Relaxed structures from a DFT study of gaseous Mg(OAc); name: (acetato)magnesium

They can include metastable forms and fragments. An ion may have rearranged or come apart. Learned potentials proposed many of the starting structures.

The neutral form of Mg(OAc) (2 C, 3 H, 1 Mg and 2 O atoms, doublet), relaxed in ωB97X-D3(BJ):
8
pbc="F F F"
Mg -1.628 -0.261 2.249
O -1.495 0.221 0.274
C -0.258 -0.061 0.344
C 0.622 0.093 -0.864
O 0.235 -0.453 1.448
H 1.453 -0.609 -0.818
H 0.042 -0.039 -1.775
H 1.029 1.108 -0.857

The cation of Mg(OAc) (2 C, 3 H, 1 Mg and 2 O atoms, charge +1, singlet), relaxed in ωB97X-D3(BJ):
8
pbc="F F F"
Mg -1.554 -0.255 2.153
O -1.5 0.253 0.308
C -0.254 -0.061 0.344
C 0.613 0.089 -0.854
O 0.217 -0.488 1.462
H 1.463 -0.588 -0.793
H 0.03 -0.069 -1.759
H 0.985 1.118 -0.862

The anion of Mg(OAc) (2 C, 3 H, 1 Mg and 2 O atoms, charge -1, singlet), relaxed in ωB97X-D3(BJ):
8
pbc="F F F"
Mg -1.724 -0.272 2.401
O -1.454 0.309 0.269
C -0.252 -0.066 0.341
C 0.637 0.098 -0.882
O 0.24 -0.548 1.397
H 1.508 -0.555 -0.815
H 0.067 -0.105 -1.79
H 0.977 1.137 -0.921
